Relaxed surfaces of Hf2MoAl3 (R-3m)

Miller indices refer to the conventional cell with roughly a = 5.3 Å, c = 13.1 Å. A slab's termination, or an adsorbate's site, needn't be the most stable one. Unless it was free, the lattice is the bulk crystal's, which may come from another functional.

A (02-21) slab (24 Al, 16 Hf and 8 Mo atoms), relaxed in r2SCAN:
48
Lattice="9.232 0 0 3.0015 10.0911 0 0 0 23.9821" pbc="T T F"
Mo 9.11 0.039 7.901
Al 6.729 0.761 8.41
Hf 6.059 3.761 8.519
Al 8.502 5.698 8.488
Hf 7.603 8.681 8.49
Al 2.334 0.673 8.558
Al 4.589 8.251 8.554
Al 3.048 3.258 8.669
Al 3.77 5.703 8.653
Hf 9.214 2.603 8.976
Hf 10.804 7.916 8.984
Mo 4.586 1.354 9.789
Mo 6.125 6.434 9.777
Hf 10.716 5.051 10.534
Hf 9.23 -0.001 10.604
Al 6.913 2.069 10.824
Al 7.723 4.584 10.817
Al 8.477 7.079 10.811
Al 9.179 9.623 10.822
Al 2.289 2.084 10.869
Al 3.794 7.091 10.859
Hf 6.16 9.151 11.131
Hf 4.625 4.118 11.167
Mo 9.222 2.734 11.991
Mo 10.742 7.803 11.991
Hf 6.108 6.419 12.815
Hf 4.573 1.386 12.852
Al 6.939 3.447 13.123
Al 8.443 8.453 13.113
Al 1.553 0.915 13.16
Al 2.255 3.458 13.171
Al 3.009 5.954 13.165
Al 3.819 8.469 13.159
Hf 7.733 0.447 13.378
Hf 9.249 5.487 13.448
Mo 4.608 4.103 14.205
Mo 6.147 9.183 14.193
Hf 9.161 2.622 14.998
Hf 10.75 7.935 15.006
Al 6.963 4.835 15.329
Al 7.685 7.279 15.313
Al 6.143 2.287 15.428
Al 8.398 9.865 15.425
Hf 3.13 1.857 15.492
Al 2.23 4.839 15.494
Hf 4.674 6.777 15.463
Al 4.003 9.777 15.572
Mo 7.853 0.407 16.081

A (02-21) slab with Cl added as an adsorbate (24 Al, 1 Cl, 16 Hf and 8 Mo atoms), relaxed in r2SCAN with the first 27 atoms held:
49
Lattice="9.232 0 0 3.0015 10.0911 0 0 0 23.9821" pbc="T T F"
Mo 9.11 0.039 6.651
Al 6.729 0.761 7.16
Al 8.502 5.698 7.238
Hf 7.603 8.681 7.24
Al 2.334 0.673 7.308
Hf 6.059 3.761 7.269
Al 4.589 8.251 7.304
Al 3.048 3.258 7.419
Al 3.77 5.703 7.403
Hf 9.214 2.603 7.726
Hf 10.804 7.916 7.734
Mo 4.586 1.354 8.539
Mo 6.125 6.434 8.527
Hf 10.716 5.051 9.284
Hf 9.23 -0.001 9.354
Al 2.289 2.084 9.619
Al 6.913 2.069 9.574
Al 7.723 4.584 9.567
Al 3.794 7.091 9.609
Al 8.477 7.079 9.561
Al 9.179 9.623 9.572
Hf 4.625 4.118 9.917
Hf 6.16 9.151 9.881
Mo 9.222 2.734 10.741
Mo 10.742 7.803 10.741
Hf 4.573 1.386 11.602
Hf 6.108 6.419 11.565
Al 3.047 5.946 11.845
Al 6.936 3.44 11.885
Al 8.443 8.449 11.861
Al 3.828 8.467 11.877
Al 1.542 0.933 11.955
Al 2.229 3.453 11.99
Hf 7.724 0.448 12.132
Hf 9.254 5.474 12.203
Mo 6.15 9.171 12.943
Mo 4.596 4.115 12.973
Hf 10.751 7.922 13.733
Hf 9.15 2.609 13.855
Al 6.945 4.838 14.084
Al 7.708 7.273 14.072
Al 6.124 2.291 14.203
Al 2.303 5.05 14.19
Hf 4.688 6.784 14.211
Al 8.394 9.88 14.166
Hf 3.127 1.841 14.272
Al 3.947 9.669 14.255
Mo 7.837 0.397 14.84
Cl 1.409 2.645 16.013

A (02-21) slab with Cl added as an adsorbate (24 Al, 1 Cl, 16 Hf and 8 Mo atoms), relaxed in r2SCAN with the first 27 atoms held:
49
Lattice="9.232 0 0 3.0015 10.0911 0 0 0 23.9821" pbc="T T F"
Mo 9.11 0.039 6.651
Al 6.729 0.761 7.16
Al 8.502 5.698 7.238
Hf 7.603 8.681 7.24
Al 2.334 0.673 7.308
Hf 6.059 3.761 7.269
Al 4.589 8.251 7.304
Al 3.048 3.258 7.419
Al 3.77 5.703 7.403
Hf 9.214 2.603 7.726
Hf 10.804 7.916 7.734
Mo 4.586 1.354 8.539
Mo 6.125 6.434 8.527
Hf 10.716 5.051 9.284
Hf 9.23 -0.001 9.354
Al 2.289 2.084 9.619
Al 6.913 2.069 9.574
Al 7.723 4.584 9.567
Al 3.794 7.091 9.609
Al 8.477 7.079 9.561
Al 9.179 9.623 9.572
Hf 4.625 4.118 9.917
Hf 6.16 9.151 9.881
Mo 9.222 2.734 10.741
Mo 10.742 7.803 10.741
Hf 4.573 1.386 11.602
Hf 6.108 6.419 11.565
Al 1.564 0.909 11.918
Al 6.935 3.442 11.87
Al 2.265 3.451 11.938
Al 3.009 5.951 11.893
Al 3.811 8.468 11.898
Al 8.445 8.452 11.861
Hf 7.735 0.44 12.109
Hf 9.256 5.481 12.209
Mo 4.622 4.144 12.946
Mo 6.137 9.139 12.927
Hf 9.144 2.615 13.737
Hf 10.749 7.933 13.753
Al 6.967 4.83 14.083
Al 7.687 7.283 14.072
Al 8.388 9.871 14.147
Al 6.133 2.287 14.159
Al 2.248 4.887 14.221
Hf 4.674 6.776 14.211
Al 3.986 9.742 14.302
Hf 3.11 1.861 14.419
Mo 7.837 0.405 14.814
Cl 3.03 1.898 16.772

A (02-21) slab with OH added as an adsorbate (24 Al, 1 H, 16 Hf, 8 Mo and 1 O atoms), relaxed in r2SCAN with the first 27 atoms held:
50
Lattice="9.232 0 0 3.0015 10.0911 0 0 0 23.9821" pbc="T T F"
Mo 9.11 0.039 6.651
Al 6.729 0.761 7.16
Al 8.502 5.698 7.238
Hf 7.603 8.681 7.24
Al 2.334 0.673 7.308
Hf 6.059 3.761 7.269
Al 4.589 8.251 7.304
Al 3.048 3.258 7.419
Al 3.77 5.703 7.403
Hf 9.214 2.603 7.726
Hf 10.804 7.916 7.734
Mo 4.586 1.354 8.539
Mo 6.125 6.434 8.527
Hf 10.716 5.051 9.284
Hf 9.23 -0.001 9.354
Al 2.289 2.084 9.619
Al 6.913 2.069 9.574
Al 7.723 4.584 9.567
Al 3.794 7.091 9.609
Al 8.477 7.079 9.561
Al 9.179 9.623 9.572
Hf 4.625 4.118 9.917
Hf 6.16 9.151 9.881
Mo 9.222 2.734 10.741
Mo 10.742 7.803 10.741
Hf 4.573 1.386 11.602
Hf 6.108 6.419 11.565
Al 2.299 3.436 11.845
Al 1.559 0.915 11.886
Al 6.922 3.455 11.872
Al 2.995 5.959 11.948
Al 8.45 8.458 11.871
Al 3.799 8.463 11.953
Hf 7.732 0.45 12.131
Hf 9.251 5.5 12.198
Mo 6.151 9.196 12.943
Mo 4.587 4.127 12.998
Hf 9.161 2.637 13.728
Hf 10.778 7.935 13.879
Al 6.962 4.848 14.085
Al 7.669 7.294 14.067
Hf 3.151 1.853 14.242
Al 6.124 2.303 14.192
Al 2.159 4.597 14.179
Hf 4.659 6.781 14.244
Al 8.392 9.877 14.188
Al 4.016 9.922 14.283
Mo 7.842 0.444 14.827
O 2.814 6.961 15.366
H 2.713 7.096 16.314

A (02-21) slab with OH added as an adsorbate (24 Al, 1 H, 16 Hf, 8 Mo and 1 O atoms), relaxed in r2SCAN with the first 27 atoms held:
50
Lattice="9.232 0 0 3.0015 10.0911 0 0 0 23.9821" pbc="T T F"
Mo 9.11 0.039 6.651
Al 6.729 0.761 7.16
Al 8.502 5.698 7.238
Hf 7.603 8.681 7.24
Al 2.334 0.673 7.308
Hf 6.059 3.761 7.269
Al 4.589 8.251 7.304
Al 3.048 3.258 7.419
Al 3.77 5.703 7.403
Hf 9.214 2.603 7.726
Hf 10.804 7.916 7.734
Mo 4.586 1.354 8.539
Mo 6.125 6.434 8.527
Hf 10.716 5.051 9.284
Hf 9.23 -0.001 9.354
Al 2.289 2.084 9.619
Al 6.913 2.069 9.574
Al 7.723 4.584 9.567
Al 3.794 7.091 9.609
Al 8.477 7.079 9.561
Al 9.179 9.623 9.572
Hf 4.625 4.118 9.917
Hf 6.16 9.151 9.881
Mo 9.222 2.734 10.741
Mo 10.742 7.803 10.741
Hf 4.573 1.386 11.602
Hf 6.108 6.419 11.565
Al 1.565 0.905 11.913
Al 6.934 3.442 11.868
Al 2.268 3.455 11.928
Al 3.004 5.952 11.895
Al 3.805 8.469 11.897
Al 8.444 8.451 11.859
Hf 7.735 0.439 12.108
Hf 9.255 5.479 12.207
Mo 4.624 4.152 12.946
Mo 6.131 9.122 12.925
Hf 9.137 2.615 13.739
Hf 10.745 7.93 13.75
Al 6.969 4.828 14.083
Al 7.689 7.281 14.072
Al 8.388 9.869 14.138
Al 6.136 2.287 14.152
Al 2.239 4.88 14.22
Hf 4.676 6.78 14.206
Al 3.987 9.74 14.304
Hf 3.104 1.876 14.467
Mo 7.838 0.403 14.806
O 3.174 1.855 16.37
H 3.227 1.969 17.314
